Relaxed crystal structures

CrB3O6 (P63/mmc), relaxed in r2SCAN:
{"group": "P6_3/mmc", "cell": {"a": 7.28, "c": 5.295}, "sites": [["Cr", "2a", 0, 0, 0], ["O", "6h", 0.1162, 0.2324, 0.25], ["B", "6h", 0.224, 0.448, 0.25], ["O", "6h", 0.4422, 0.8844, 0.25]]}

Pt5CrO12 (P2/m), relaxed in r2SCAN:
{"group": "P2/m", "cell": {"a": 9.421, "b": 3.088, "c": 10.018, "beta": 100.04}, "sites": [["Cr", "1d", 0.5, 0, 0], ["Pt", "1f", 0, 0.5, 0.5], ["Pt", "2n", 0.7639, 0.5, 0.9609], ["Pt", "2m", 0.9961, 0, 0.2321], ["O", "2n", 0.6158, 0.5, 0.0791], ["O", "2m", 0.6427, 0, 0.877], ["O", "2m", 0.8786, 0, 0.0463], ["O", "2m", 0.1022, 0, 0.426], ["O", "2n", 0.8918, 0.5, 0.3051], ["O", "2n", 0.114, 0.5, 0.186]]}

CrB3S6 (P63/m), relaxed in r2SCAN:
{"group": "P6_3/m", "cell": {"a": 8.525, "c": 6.263}, "sites": [["Cr", "2b", 0, 0, 0], ["S", "6h", 0.208, 0.2291, 0.25], ["B", "6h", 0.4427, 0.2727, 0.25], ["S", "6h", 0.4864, 0.0878, 0.25]]}

CrB3Se6 (P63/m), relaxed in r2SCAN:
{"group": "P6_3/m", "cell": {"a": 9.046, "c": 6.628}, "sites": [["Cr", "2b", 0, 0, 0], ["Se", "6h", 0.2041, 0.2304, 0.25], ["B", "6h", 0.4413, 0.2721, 0.25], ["Se", "6h", 0.4834, 0.0836, 0.25]]}

CrB3S6 (R-3), relaxed in r2SCAN:
{"group": "R-3", "cell": {"a": 14.884, "c": 6.326}, "sites": [["Cr", "3a", 0, 0, 0], ["Cr", "3b", 0, 0, 0.5], ["S", "18f", 0.1228, 0.1243, 0.2494], ["B", "18f", 0.2519, 0.1456, 0.2], ["S", "18f", 0.3323, 0.2163, 0.9696]]}

Rb3CrO3 (P63/mcm), relaxed in r2SCAN:
{"group": "P6_3/mcm", "cell": {"a": 10.983, "c": 4.952}, "sites": [["Cr", "2b", 0, 0, 0], ["O", "6g", 0.139, 0, 0.25], ["Rb", "6g", 0.7204, 0, 0.25]]}

Tl3CrO3 (P63/m), relaxed in r2SCAN:
{"group": "P6_3/m", "cell": {"a": 8.377, "c": 5.005}, "sites": [["Cr", "2b", 0, 0, 0], ["O", "6h", 0.159, 0.2042, 0.25], ["Tl", "6h", 0.3786, 0.0816, 0.25]]}

Ba6Cr2O9 (R32), relaxed in r2SCAN:
{"group": "R32", "cell": {"a": 15.661, "c": 4.722}, "sites": [["Cr", "6c", 0, 0, 0.2599], ["Ba", "9d", 0.1939, 0, 0], ["Ba", "9e", 0.8, 0, 0.5], ["O", "9d", 0.9018, 0, 0], ["O", "9e", 0.1051, 0, 0.5], ["O", "9e", 0.5134, 0, 0.5]]}

Pb6Cr2O9 (R32), relaxed in r2SCAN:
{"group": "R32", "cell": {"a": 14.533, "c": 4.684}, "sites": [["Cr", "6c", 0, 0, 0.2551], ["Pb", "9d", 0.1987, 0, 0], ["Pb", "9e", 0.7905, 0, 0.5], ["O", "9d", 0.8946, 0, 0], ["O", "9e", 0.1121, 0, 0.5], ["O", "9e", 0.5218, 0, 0.5]]}

Tl6Cr2O7 (P-6), relaxed in r2SCAN:
{"group": "P-6", "cell": {"a": 8.422, "c": 4.972}, "sites": [["Cr", "2g", 0, 0, 0.2389], ["O", "3j", 0.1822, 0.1704, 0], ["O", "3k", 0.836, 0.8192, 0.5], ["Tl", "3j", 0.4116, 0.0489, 0], ["Tl", "3k", 0.6323, 0.9504, 0.5], ["O", "1e", "2/3", "1/3", 0]]}
